Relaxed structures: P-4m2 AlInP2(100) [zincblende (110)] on P21/c Ag2SiS3(001)

6 cells of AlInP2(100) on 3 of Ag2SiS3(001), with [011] along [010]; the film is strained by +0.7% and −4.9% in the plane and +1.9% along its normal. The learned potential PET-MAD placed the film on the substrate, for up to three pairs of terminations. DFT then relaxed up to 6 Å on each side of the interface, with the rest of the substrate held and the rest of the film rigid, and the same atoms of each slab alone.

The interface (48 Ag, 30 Al, 30 In, 60 P, 72 S and 24 Si atoms), relaxed in r2SCAN+rVV10:
264
Lattice="0 6.6115 0 -19.7625 0 0 0 0 56" pbc="T T F"
Ag -15.459 3.221 7.072
Ag -8.872 3.221 7.072
Ag -2.284 3.221 7.072
S -13.6 1.689 7.232
S -7.012 1.689 7.232
S -0.425 1.689 7.232
S -17.193 4.848 7.207
S -10.606 4.848 7.207
S -4.018 4.848 7.207
Ag -19.347 3.919 8.074
Ag -12.759 3.919 8.074
Ag -6.172 3.919 8.074
S -16.663 1.187 8.864
S -10.076 1.187 8.864
S -3.489 1.187 8.864
Si -14.486 1.073 9.03
Si -7.899 1.073 9.03
Si -1.311 1.073 9.03
Si -16.528 5.642 9.026
Si -9.94 5.642 9.026
Si -3.353 5.642 9.026
S -14.374 5.536 9.3
S -7.787 5.536 9.3
S -1.2 5.536 9.3
Ag -18.041 2.577 10.447
Ag -11.454 2.577 10.447
Ag -4.866 2.577 10.447
S -13.867 2.011 10.802
S -7.279 2.011 10.802
S -0.692 2.011 10.802
S -17.496 4.996 10.781
S -10.908 4.996 10.781
S -4.321 4.996 10.781
Ag -15.567 3.529 11.939
Ag -8.98 3.529 11.939
Ag -2.392 3.529 11.939
Ag -18.957 0.223 11.97
Ag -12.369 0.223 11.97
Ag -5.782 0.223 11.97
S -17.023 1.676 13.067
S -10.436 1.676 13.067
S -3.848 1.676 13.067
S -14.083 5.317 13.119
S -7.495 5.317 13.119
S -0.908 5.317 13.119
Ag -16.492 5.88 13.598
Ag -9.905 5.88 13.598
Ag -3.317 5.88 13.598
S -13.578 2.176 14.559
S -6.99 2.176 14.559
S -0.403 2.176 14.559
Si -18.006 2.28 14.818
Si -11.419 2.28 14.818
Si -4.831 2.28 14.818
Si -13.468 4.332 14.856
Si -6.88 4.332 14.856
Si -0.293 4.332 14.856
S -17.896 4.436 15.115
S -11.309 4.436 15.115
S -4.722 4.436 15.115
Ag -14.982 0.731 16.076
Ag -8.394 0.731 16.076
Ag -1.807 0.731 16.076
S -17.391 1.294 16.555
S -10.804 1.294 16.555
S -4.216 1.294 16.555
S -14.451 4.935 16.607
S -7.863 4.935 16.607
S -1.276 4.935 16.607
Ag -15.907 3.083 17.735
Ag -9.319 3.083 17.735
Ag -2.732 3.083 17.735
Ag -19.105 6.388 17.704
Ag -12.517 6.388 17.704
Ag -5.93 6.388 17.704
S -13.973 1.629 18.831
S -7.386 1.629 18.831
S -0.798 1.629 18.831
S -17.62 4.6 18.883
S -11.033 4.6 18.883
S -4.446 4.6 18.883
Ag -13.442 4.037 19.363
Ag -6.855 4.037 19.363
Ag -0.268 4.037 19.363
S -17.115 1.13 20.323
S -10.528 1.13 20.323
S -3.94 1.13 20.323
Si -14.956 1.026 20.582
Si -8.369 1.026 20.582
Si -1.782 1.026 20.582
Si -17.006 5.585 20.62
Si -10.418 5.585 20.62
Si -3.83 5.585 20.62
S -14.847 5.482 20.879
S -8.259 5.482 20.879
S -1.672 5.482 20.879
Ag -18.52 2.574 21.84
Ag -11.932 2.574 21.84
Ag -5.344 2.574 21.84
S -14.341 2.011 22.32
S -7.754 2.011 22.32
S -1.167 2.011 22.32
S -17.988 4.982 22.372
S -11.401 4.982 22.372
S -4.814 4.982 22.372
Ag -19.445 0.223 23.499
Ag -12.857 0.223 23.499
Ag -6.27 0.223 23.499
Ag -16.055 3.529 23.468
Ag -9.467 3.529 23.468
Ag -2.88 3.529 23.468
S -0.951 4.855 24.26
S -17.547 1.653 24.501
S -10.796 1.596 24.65
S -8.2 5.546 24.738
S -4.323 1.748 24.812
S -14.541 5.07 24.853
Ag -10.655 5.727 25.118
Ag -2.426 0.19 25.181
Ag -16.872 5.893 25.284
S -5.109 5.042 25.893
S -13.879 1.752 26.21
Si -0.569 4.362 26.25
Si -18.401 2.118 26.365
Si -11.738 2.054 26.448
S -7.26 2.632 26.396
Si -5.123 2.925 26.354
Si -7.207 4.797 26.394
S -0.831 2.188 26.464
Si -13.941 3.909 26.481
S -11.779 4.215 26.681
S -18.214 4.24 26.795
S -1.798 5.553 27.424
S -17.628 0.731 27.72
Ag -15.133 0.402 28.137
S -10.869 1.04 28.097
S -4.144 2.999 28.277
S -14.902 4.302 28.333
S -7.408 5.762 28.311
Ag -8.457 1.562 28.46
Ag -2.098 1.482 28.624
Ag -4.637 5.559 28.585
Ag -19.477 6.37 28.939
Ag -12.578 4.276 29.277
P -13.901 0.803 30.232
P -3.872 0.392 30.335
P -7.34 2.643 30.307
P -17.217 2.803 30.255
Al -8.239 4.785 30.31
Al -11.56 0.611 30.373
Al -5.021 2.463 30.405
P -0.715 4.622 30.385
P -10.595 5.066 30.376
Al -14.905 2.876 30.574
Al -1.643 0.084 30.971
Al -18.216 4.693 30.994
P -10.752 1.584 32.417
In -8.228 1.659 32.427
In -18.006 1.783 32.408
P -4.197 3.589 32.393
P -7.47 5.875 32.354
In -14.704 6.268 32.354
P -13.981 3.88 32.505
In -11.439 3.988 32.48
In -4.948 5.974 32.467
P -0.764 1.461 32.609
In -1.698 3.766 32.59
P -17.235 6.038 32.593
Al -11.468 0.617 34.488
P -3.976 0.567 34.484
P -13.845 0.679 34.508
Al -4.904 2.728 34.519
P -17.13 2.843 34.531
Al -14.752 2.84 34.508
P -7.274 2.795 34.494
Al -8.155 4.974 34.486
P -0.662 4.992 34.528
Al -1.6 0.516 34.596
Al -18.03 4.99 34.555
P -10.527 5.079 34.551
P -10.721 1.543 36.563
P -0.84 1.543 36.563
In -18.085 1.704 36.564
In -8.204 1.704 36.564
P -14.015 3.747 36.563
P -4.134 3.747 36.563
In -11.498 3.908 36.564
In -1.617 3.908 36.564
P -17.309 5.951 36.563
P -7.427 5.951 36.563
In -14.791 6.112 36.564
In -4.91 6.112 36.564
P -13.835 0.628 38.601
Al -11.46 0.571 38.601
P -3.954 0.628 38.601
Al -1.578 0.571 38.601
P -17.129 2.832 38.601
Al -14.753 2.775 38.601
P -7.248 2.832 38.601
Al -4.872 2.775 38.601
Al -18.047 4.978 38.601
P -10.541 5.035 38.601
Al -8.166 4.978 38.601
P -0.66 5.035 38.601
P -10.721 1.543 40.638
P -0.84 1.543 40.638
In -18.085 1.704 40.639
In -8.204 1.704 40.639
P -14.015 3.747 40.638
P -4.134 3.747 40.638
In -11.498 3.908 40.639
In -1.617 3.908 40.639
P -17.309 5.951 40.638
P -7.427 5.951 40.638
In -14.791 6.112 40.639
In -4.91 6.112 40.639
P -13.835 0.628 42.676
Al -11.46 0.571 42.676
P -3.954 0.628 42.676
Al -1.578 0.571 42.676
P -17.129 2.832 42.676
Al -14.753 2.775 42.676
P -7.248 2.832 42.676
Al -4.872 2.775 42.676
Al -18.047 4.978 42.676
P -10.541 5.035 42.676
Al -8.166 4.978 42.676
P -0.66 5.035 42.676
P -10.742 1.52 44.729
P -0.86 1.52 44.729
In -18.103 1.691 44.68
In -8.222 1.691 44.68
P -14.035 3.724 44.729
P -4.154 3.724 44.729
In -11.515 3.895 44.68
In -1.634 3.895 44.68
P -17.329 5.928 44.729
P -7.448 5.928 44.729
In -14.809 6.099 44.68
In -4.928 6.099 44.68
P -13.839 0.605 46.74
P -3.958 0.605 46.74
P -17.133 2.808 46.74
P -7.251 2.808 46.74
P -10.545 5.012 46.74
P -0.664 5.012 46.74
Al -11.46 0.548 46.808
Al -1.579 0.548 46.808
Al -14.754 2.752 46.808
Al -4.872 2.752 46.808
Al -18.047 4.956 46.808
Al -8.166 4.956 46.808
In -18.345 1.376 48.368
In -8.464 1.376 48.368
In -11.757 3.58 48.368
In -1.876 3.58 48.368
In -15.051 5.784 48.368
In -5.17 5.784 48.368
P -10.858 1.365 48.952
P -0.977 1.365 48.952
P -14.152 3.569 48.952
P -4.27 3.569 48.952
P -17.445 5.772 48.952
P -7.564 5.772 48.952

The strained slab of P-4m2 AlInP2(100) [zincblende (110)] alone (30 Al, 30 In and 60 P atoms), relaxed in r2SCAN+rVV10:
120
Lattice="0 6.6115 0 -19.7625 0 0 0 0 32" pbc="T T F"
P -13.929 0.527 6.614
P -4.049 0.527 6.614
P -17.223 2.73 6.614
P -7.344 2.732 6.614
P -10.636 4.936 6.614
P -0.755 4.934 6.614
Al -11.702 0.27 7.302
Al -1.822 0.269 7.304
Al -14.996 2.472 7.303
Al -5.117 2.473 7.304
Al -18.29 4.676 7.305
Al -8.409 4.678 7.303
In -18.075 1.712 8.802
In -8.194 1.712 8.802
In -11.487 3.915 8.802
In -1.606 3.915 8.802
In -14.781 6.119 8.802
In -4.9 6.12 8.802
P -10.718 1.552 8.984
P -0.836 1.552 8.985
P -14.011 3.756 8.984
P -4.13 3.756 8.985
P -17.305 5.96 8.985
P -7.424 5.96 8.984
P -13.87 0.604 10.93
P -3.989 0.604 10.93
P -17.164 2.808 10.93
P -7.283 2.808 10.93
P -10.576 5.011 10.93
P -0.695 5.012 10.93
Al -11.491 0.553 10.991
Al -1.61 0.553 10.992
Al -14.785 2.757 10.991
Al -4.904 2.757 10.991
Al -18.079 4.961 10.992
Al -8.198 4.961 10.991
P -10.735 1.538 12.997
P -0.854 1.538 12.997
In -18.099 1.699 12.998
In -8.218 1.699 12.998
P -14.029 3.742 12.997
P -4.147 3.742 12.997
In -11.511 3.903 12.998
In -1.63 3.903 12.998
P -17.322 5.945 12.997
P -7.441 5.945 12.997
In -14.805 6.107 12.998
In -4.924 6.107 12.998
P -13.849 0.622 15.035
Al -11.473 0.565 15.035
P -3.968 0.622 15.035
Al -1.592 0.565 15.035
P -17.143 2.826 15.035
Al -14.767 2.769 15.035
P -7.261 2.826 15.035
Al -4.886 2.769 15.035
Al -18.061 4.973 15.035
P -10.555 5.03 15.035
Al -8.18 4.973 15.035
P -0.674 5.03 15.035
P -10.735 1.538 17.072
P -0.854 1.538 17.072
In -18.099 1.699 17.074
In -8.218 1.699 17.074
P -14.029 3.742 17.072
P -4.147 3.742 17.072
In -11.511 3.903 17.074
In -1.63 3.903 17.074
P -17.322 5.945 17.072
P -7.441 5.945 17.072
In -14.805 6.107 17.074
In -4.924 6.107 17.074
P -13.849 0.622 19.111
Al -11.473 0.565 19.111
P -3.968 0.622 19.111
Al -1.592 0.565 19.111
P -17.143 2.826 19.111
Al -14.767 2.769 19.111
P -7.261 2.826 19.111
Al -4.886 2.769 19.111
Al -18.061 4.973 19.111
P -10.555 5.03 19.111
Al -8.18 4.973 19.111
P -0.674 5.03 19.111
In -18.117 1.686 21.114
In -8.235 1.686 21.114
In -11.529 3.89 21.114
In -1.648 3.89 21.114
In -14.823 6.094 21.114
In -4.942 6.094 21.114
P -10.755 1.515 21.163
P -0.874 1.515 21.163
P -14.049 3.719 21.163
P -4.168 3.719 21.163
P -17.343 5.923 21.163
P -7.462 5.923 21.163
Al -11.474 0.543 23.243
Al -1.592 0.543 23.243
P -13.853 0.599 23.174
P -3.971 0.599 23.174
Al -14.767 2.747 23.243
Al -4.886 2.747 23.243
P -17.146 2.803 23.174
P -7.265 2.803 23.174
Al -18.061 4.951 23.243
P -10.559 5.007 23.174
Al -8.18 4.951 23.243
P -0.678 5.007 23.174
In -18.358 1.37 24.802
In -8.477 1.37 24.802
In -11.771 3.574 24.802
In -1.89 3.574 24.802
In -15.065 5.778 24.802
In -5.184 5.778 24.802
P -10.871 1.359 25.386
P -0.99 1.359 25.386
P -14.165 3.563 25.386
P -4.284 3.563 25.386
P -17.459 5.767 25.386
P -7.578 5.767 25.386

The interface (48 Ag, 30 Al, 30 In, 60 P, 72 S and 24 Si atoms), relaxed in r2SCAN+rVV10:
264
Lattice="0 6.6115 0 -19.7625 0 0 0 0 56" pbc="T T F"
Ag -18.71 6.537 7.044
Ag -12.123 6.537 7.044
Ag -5.535 6.537 7.044
S -13.745 1.668 7.121
S -7.157 1.668 7.121
S -0.57 1.668 7.121
S -17.193 4.672 7.264
S -10.606 4.672 7.264
S -4.018 4.672 7.264
Ag -19.437 3.821 8.052
Ag -12.849 3.821 8.052
Ag -6.262 3.821 8.052
S -16.677 1.165 8.826
S -10.09 1.165 8.826
S -3.502 1.165 8.826
Si -14.516 1.034 8.961
Si -7.928 1.034 8.961
Si -1.341 1.034 8.961
Si -16.562 5.605 9.031
Si -9.975 5.605 9.031
Si -3.387 5.605 9.031
S -14.415 5.491 9.274
S -7.828 5.491 9.274
S -1.24 5.491 9.274
Ag -18.031 2.574 10.416
Ag -11.444 2.574 10.416
Ag -4.856 2.574 10.416
S -13.87 2.005 10.711
S -7.282 2.005 10.711
S -0.695 2.005 10.711
S -17.51 4.991 10.805
S -10.923 4.991 10.805
S -4.335 4.991 10.805
Ag -18.957 0.223 11.934
Ag -12.369 0.223 11.934
Ag -5.782 0.223 11.934
Ag -15.567 3.529 11.903
Ag -8.98 3.529 11.903
Ag -2.392 3.529 11.903
S -17.023 1.676 13.031
S -10.436 1.676 13.031
S -3.848 1.676 13.031
S -14.083 5.317 13.082
S -7.495 5.317 13.082
S -0.908 5.317 13.082
Ag -16.492 5.88 13.562
Ag -9.905 5.88 13.562
Ag -3.317 5.88 13.562
S -13.578 2.176 14.523
S -6.99 2.176 14.523
S -0.403 2.176 14.523
Si -18.006 2.28 14.782
Si -11.419 2.28 14.782
Si -4.831 2.28 14.782
Si -13.468 4.332 14.82
Si -6.88 4.332 14.82
Si -0.293 4.332 14.82
S -17.896 4.436 15.079
S -11.309 4.436 15.079
S -4.722 4.436 15.079
Ag -14.982 0.731 16.039
Ag -8.394 0.731 16.039
Ag -1.807 0.731 16.039
S -17.391 1.294 16.519
S -10.804 1.294 16.519
S -4.216 1.294 16.519
S -14.451 4.935 16.571
S -7.863 4.935 16.571
S -1.276 4.935 16.571
Ag -15.907 3.083 17.699
Ag -9.319 3.083 17.699
Ag -2.732 3.083 17.699
Ag -19.105 6.388 17.668
Ag -12.517 6.388 17.668
Ag -5.93 6.388 17.668
S -13.973 1.629 18.795
S -7.386 1.629 18.795
S -0.798 1.629 18.795
S -17.62 4.6 18.847
S -11.033 4.6 18.847
S -4.446 4.6 18.847
Ag -13.442 4.037 19.327
Ag -6.855 4.037 19.327
Ag -0.268 4.037 19.327
S -17.115 1.13 20.287
S -10.528 1.13 20.287
S -3.94 1.13 20.287
Si -14.956 1.026 20.546
Si -8.369 1.026 20.546
Si -1.782 1.026 20.546
Si -17.006 5.585 20.584
Si -10.418 5.585 20.584
Si -3.83 5.585 20.584
S -14.847 5.482 20.843
S -8.259 5.482 20.843
S -1.672 5.482 20.843
Ag -18.52 2.574 21.804
Ag -11.932 2.574 21.804
Ag -5.344 2.574 21.804
S -14.341 2.011 22.284
S -7.754 2.011 22.284
S -1.167 2.011 22.284
S -17.988 4.982 22.335
S -11.401 4.982 22.335
S -4.814 4.982 22.335
Ag -16.055 3.529 23.432
Ag -9.467 3.529 23.432
Ag -2.88 3.529 23.432
Ag -19.445 0.223 23.463
Ag -12.857 0.223 23.463
Ag -6.27 0.223 23.463
S -14.366 5.145 24.311
S -10.879 1.576 24.526
S -4.264 1.58 24.547
S -17.54 1.764 24.754
S -1.648 5.608 24.767
S -7.908 5.028 24.929
Ag -4.121 5.676 25.073
Ag -10.23 5.864 25.275
Ag -15.993 0.083 25.612
S -18.307 5.014 25.811
S -14.066 2.307 26.087
Si -13.796 4.48 26.206
S -7.325 1.763 26.32
Si -5.197 2.031 26.342
Si -11.896 2.156 26.265
Si -18.332 2.919 26.31
S -0.716 2.667 26.381
Si -0.62 4.832 26.388
Si -7.335 3.92 26.62
S -5.154 4.173 26.726
S -11.666 4.295 26.71
S -14.962 5.469 27.621
S -11.537 0.822 27.839
S -4.192 0.947 27.938
S -17.274 2.899 28.183
Ag -15.109 1.373 28.311
S -0.686 5.788 28.325
Ag -9.067 0.453 28.378
S -8.257 4.381 28.439
Ag -1.72 1.539 28.496
Ag -17.727 5.435 28.65
Ag -4.066 3.172 29.04
Ag -12.731 2.614 29.234
P -7.248 0.81 30.107
P -16.922 0.373 30.31
Al -4.915 0.556 30.273
P -0.604 2.69 30.312
Al -18.042 2.455 30.384
P -10.403 2.885 30.388
Al -8.059 2.978 30.405
P -13.566 4.732 30.387
Al -1.437 4.865 30.4
P -3.782 5.095 30.391
Al -14.619 0.19 30.702
Al -11.371 4.795 31.092
P -4.033 1.53 32.342
In -7.88 6.336 32.315
In -1.495 1.671 32.414
P -17.174 3.591 32.354
P -7.218 3.918 32.419
In -4.689 3.956 32.448
P -0.639 5.924 32.397
P -13.789 1.431 32.509
In -11.279 1.81 32.475
In -14.661 3.776 32.466
In -17.881 5.991 32.467
P -10.394 6.117 32.662
Al -14.575 0.512 34.549
P -16.942 0.587 34.477
Al -4.687 0.611 34.462
P -7.056 0.711 34.49
Al -17.884 2.741 34.482
P -0.502 2.806 34.465
P -10.337 2.886 34.537
Al -7.957 2.875 34.451
P -13.663 4.974 34.472
Al -1.379 4.981 34.475
P -3.756 5.065 34.508
Al -11.277 5.008 34.551
P -13.824 1.553 36.534
P -3.943 1.553 36.534
In -11.307 1.715 36.536
In -1.426 1.715 36.536
P -17.118 3.757 36.534
P -7.237 3.757 36.534
In -14.601 3.918 36.536
In -4.72 3.918 36.536
P -10.53 5.961 36.534
P -0.649 5.961 36.534
In -17.895 6.122 36.536
In -8.013 6.122 36.536
P -16.938 0.638 38.573
Al -14.563 0.581 38.573
P -7.057 0.638 38.573
Al -4.681 0.581 38.573
Al -17.856 2.785 38.573
P -10.351 2.842 38.573
Al -7.975 2.785 38.573
P -0.469 2.842 38.573
P -13.645 5.046 38.573
Al -11.269 4.989 38.573
P -3.763 5.046 38.573
Al -1.388 4.989 38.573
P -13.824 1.553 40.61
P -3.943 1.553 40.61
In -11.307 1.715 40.611
In -1.426 1.715 40.611
P -17.118 3.757 40.61
P -7.237 3.757 40.61
In -14.601 3.918 40.611
In -4.72 3.918 40.611
P -10.53 5.961 40.61
P -0.649 5.961 40.61
In -17.895 6.122 40.611
In -8.013 6.122 40.611
P -16.938 0.638 42.648
Al -14.563 0.581 42.648
P -7.057 0.638 42.648
Al -4.681 0.581 42.648
Al -17.856 2.785 42.648
P -10.351 2.842 42.648
Al -7.975 2.785 42.648
P -0.469 2.842 42.648
P -13.645 5.046 42.648
Al -11.269 4.989 42.648
P -3.763 5.046 42.648
Al -1.388 4.989 42.648
P -13.845 1.53 44.701
P -3.963 1.53 44.701
In -11.325 1.702 44.652
In -1.444 1.702 44.652
P -17.138 3.734 44.701
P -7.257 3.734 44.701
In -14.618 3.905 44.652
In -4.737 3.905 44.652
P -10.551 5.938 44.701
P -0.67 5.938 44.701
In -17.912 6.109 44.652
In -8.031 6.109 44.652
P -16.942 0.615 46.712
P -7.061 0.615 46.712
P -10.355 2.819 46.712
P -0.473 2.819 46.712
P -13.648 5.022 46.712
P -3.767 5.022 46.712
Al -14.563 0.559 46.78
Al -4.682 0.559 46.78
Al -17.857 2.763 46.78
Al -7.975 2.763 46.78
Al -11.269 4.966 46.78
Al -1.388 4.966 46.78
In -11.567 1.386 48.34
In -1.685 1.386 48.34
In -14.86 3.59 48.34
In -4.979 3.59 48.34
In -18.154 5.794 48.34
In -8.273 5.794 48.34
P -13.961 1.375 48.924
P -4.08 1.375 48.924
P -17.255 3.579 48.924
P -7.373 3.579 48.924
P -10.667 5.783 48.924
P -0.786 5.783 48.924

The interface (48 Ag, 30 Al, 30 In, 60 P, 72 S and 24 Si atoms), relaxed in r2SCAN+rVV10:
264
Lattice="0 6.6115 0 -19.7625 0 0 0 0 56" pbc="T T F"
Ag -15.459 3.221 6.886
Ag -8.872 3.221 6.886
Ag -2.284 3.221 6.886
S -13.6 1.689 7.047
S -7.012 1.689 7.047
S -0.425 1.689 7.047
S -17.193 4.848 7.021
S -10.606 4.848 7.021
S -4.018 4.848 7.021
Ag -19.347 3.919 7.888
Ag -12.759 3.919 7.888
Ag -6.172 3.919 7.888
S -16.663 1.187 8.678
S -10.076 1.187 8.678
S -3.489 1.187 8.678
Si -14.486 1.073 8.844
Si -7.899 1.073 8.844
Si -1.311 1.073 8.844
Si -16.528 5.642 8.84
Si -9.94 5.642 8.84
Si -3.353 5.642 8.84
S -14.374 5.536 9.114
S -7.787 5.536 9.114
S -1.2 5.536 9.114
Ag -18.041 2.577 10.262
Ag -11.454 2.577 10.262
Ag -4.866 2.577 10.262
S -13.867 2.011 10.616
S -7.279 2.011 10.616
S -0.692 2.011 10.616
S -17.496 4.996 10.595
S -10.908 4.996 10.595
S -4.321 4.996 10.595
Ag -18.957 0.223 11.784
Ag -12.369 0.223 11.784
Ag -5.782 0.223 11.784
Ag -15.567 3.529 11.753
Ag -8.98 3.529 11.753
Ag -2.392 3.529 11.753
S -17.023 1.676 12.881
S -10.436 1.676 12.881
S -3.848 1.676 12.881
S -14.083 5.317 12.933
S -7.495 5.317 12.933
S -0.908 5.317 12.933
Ag -16.492 5.88 13.413
Ag -9.905 5.88 13.413
Ag -3.317 5.88 13.413
S -13.578 2.176 14.373
S -6.99 2.176 14.373
S -0.403 2.176 14.373
Si -18.006 2.28 14.632
Si -11.419 2.28 14.632
Si -4.831 2.28 14.632
Si -13.468 4.332 14.67
Si -6.88 4.332 14.67
Si -0.293 4.332 14.67
S -17.896 4.436 14.929
S -11.309 4.436 14.929
S -4.722 4.436 14.929
Ag -14.982 0.731 15.89
Ag -8.394 0.731 15.89
Ag -1.807 0.731 15.89
S -17.391 1.294 16.37
S -10.804 1.294 16.37
S -4.216 1.294 16.37
S -14.451 4.935 16.421
S -7.863 4.935 16.421
S -1.276 4.935 16.421
Ag -15.907 3.083 17.549
Ag -9.319 3.083 17.549
Ag -2.732 3.083 17.549
Ag -19.105 6.388 17.518
Ag -12.517 6.388 17.518
Ag -5.93 6.388 17.518
S -13.973 1.629 18.645
S -7.386 1.629 18.645
S -0.798 1.629 18.645
S -17.62 4.6 18.697
S -11.033 4.6 18.697
S -4.446 4.6 18.697
Ag -13.442 4.037 19.177
Ag -6.855 4.037 19.177
Ag -0.268 4.037 19.177
S -17.115 1.13 20.137
S -10.528 1.13 20.137
S -3.94 1.13 20.137
Si -14.956 1.026 20.397
Si -8.369 1.026 20.397
Si -1.782 1.026 20.397
Si -17.006 5.585 20.434
Si -10.418 5.585 20.434
Si -3.83 5.585 20.434
S -14.847 5.482 20.694
S -8.259 5.482 20.694
S -1.672 5.482 20.694
Ag -18.52 2.574 21.654
Ag -11.932 2.574 21.654
Ag -5.344 2.574 21.654
S -14.341 2.011 22.134
S -7.754 2.011 22.134
S -1.167 2.011 22.134
S -17.988 4.982 22.186
S -11.401 4.982 22.186
S -4.814 4.982 22.186
Ag -19.445 0.223 23.313
Ag -12.857 0.223 23.313
Ag -6.27 0.223 23.313
Ag -16.055 3.529 23.282
Ag -9.467 3.529 23.282
Ag -2.88 3.529 23.282
S -1.12 5.06 24.199
S -17.405 1.543 24.329
S -10.866 1.623 24.486
S -4.443 1.819 24.452
S -8.136 5.504 24.495
S -14.529 5.082 24.634
Ag -3.271 6.238 24.602
Ag -10.6 5.76 24.99
Ag -16.892 5.77 25.208
S -0.832 1.986 25.81
Si -0.713 4.149 26.043
Si -18.436 1.997 26.099
S -5.095 4.913 26.09
S -13.925 1.801 26.154
S -7.38 2.605 26.236
Si -5.21 2.747 26.189
Si -7.268 4.768 26.231
Si -11.77 2.091 26.315
Si -13.961 3.978 26.314
S -18.35 4.129 26.566
S -11.79 4.257 26.57
Ag -2.406 0.605 27.268
S -1.992 4.826 27.524
S -17.785 0.721 27.625
S -10.895 1.066 27.926
S -4.282 2.104 27.933
S -7.682 5.815 28.037
Ag -15.222 0.485 28.125
S -14.972 4.44 28.101
Ag -8.51 1.711 28.427
Ag -5.137 6.014 28.582
Ag -19.66 6.128 28.635
Ag -12.708 4.392 29.189
P -14.106 0.634 30.389
P -7.484 2.59 30.425
P -17.41 2.681 30.404
In -8.328 4.909 30.425
In -11.618 0.8 30.466
In -5.003 2.646 30.545
P -0.869 4.722 30.511
P -10.822 5.025 30.543
P -4.167 0.302 30.6
In -14.961 2.945 30.675
In -1.736 0.387 30.958
In -18.194 4.9 30.99
P -7.323 6.181 32.436
Al -8.175 1.767 32.516
Al -17.996 1.9 32.531
P -10.552 1.931 32.474
P -3.982 3.945 32.495
Al -14.694 6.346 32.505
P -0.63 1.868 32.596
Al -1.604 3.996 32.631
Al -11.442 4.103 32.589
P -13.828 4.174 32.551
Al -4.952 6.083 32.62
P -17.071 6.37 32.603
In -11.486 0.782 34.545
P -4.155 0.513 34.6
P -14.008 0.621 34.603
In -1.639 0.723 34.628
P -7.446 2.736 34.578
P -17.309 2.797 34.619
In -4.928 2.888 34.601
In -14.791 2.992 34.574
P -10.721 5.016 34.64
P -0.833 4.978 34.63
In -8.204 5.125 34.57
In -18.071 5.165 34.604
Al -18.059 1.806 36.639
Al -8.177 1.806 36.639
P -10.553 1.863 36.639
P -0.672 1.863 36.639
Al -11.471 4.01 36.639
Al -1.59 4.01 36.639
P -13.847 4.067 36.639
P -3.966 4.067 36.639
Al -14.765 6.214 36.639
Al -4.884 6.214 36.639
P -17.14 6.271 36.639
P -7.259 6.271 36.639
P -14.027 0.575 38.676
P -4.145 0.575 38.676
In -11.509 0.736 38.677
In -1.628 0.736 38.677
P -17.32 2.779 38.676
P -7.439 2.779 38.676
In -14.803 2.94 38.677
In -4.922 2.94 38.677
P -10.733 4.982 38.676
P -0.852 4.982 38.676
In -18.097 5.144 38.677
In -8.216 5.144 38.677
Al -18.059 1.806 40.714
Al -8.177 1.806 40.714
P -10.553 1.863 40.715
P -0.672 1.863 40.715
Al -11.471 4.01 40.714
Al -1.59 4.01 40.714
P -13.847 4.067 40.715
P -3.966 4.067 40.715
Al -14.765 6.214 40.714
Al -4.884 6.214 40.714
P -17.14 6.271 40.715
P -7.259 6.271 40.715
P -14.027 0.575 42.751
P -4.145 0.575 42.751
In -11.509 0.736 42.753
In -1.628 0.736 42.753
P -17.32 2.779 42.751
P -7.439 2.779 42.751
In -14.803 2.94 42.753
In -4.922 2.94 42.753
P -10.733 4.982 42.751
P -0.852 4.982 42.751
In -18.097 5.144 42.753
In -8.216 5.144 42.753
Al -18.075 1.796 44.758
P -10.573 1.845 44.82
Al -8.194 1.796 44.758
P -0.692 1.845 44.82
P -13.867 4.049 44.82
Al -11.488 3.999 44.758
P -3.986 4.049 44.82
Al -1.607 3.999 44.758
Al -14.782 6.203 44.758
Al -4.9 6.203 44.758
P -17.161 6.253 44.82
P -7.279 6.253 44.82
P -14.007 0.589 46.766
P -4.126 0.589 46.766
P -17.301 2.793 46.766
P -7.42 2.793 46.766
P -10.714 4.997 46.766
P -0.833 4.997 46.766
In -11.485 0.749 46.949
In -1.603 0.749 46.949
In -14.778 2.953 46.949
In -4.897 2.953 46.949
In -18.072 5.156 46.949
In -8.191 5.156 46.949
Al -18.286 1.512 48.449
Al -8.405 1.512 48.449
Al -11.699 3.716 48.449
Al -1.818 3.716 48.449
Al -14.993 5.92 48.449
Al -5.111 5.92 48.449
P -10.63 1.773 49.138
P -0.749 1.773 49.138
P -13.924 3.977 49.138
P -4.042 3.977 49.138
P -17.217 6.181 49.138
P -7.336 6.181 49.138
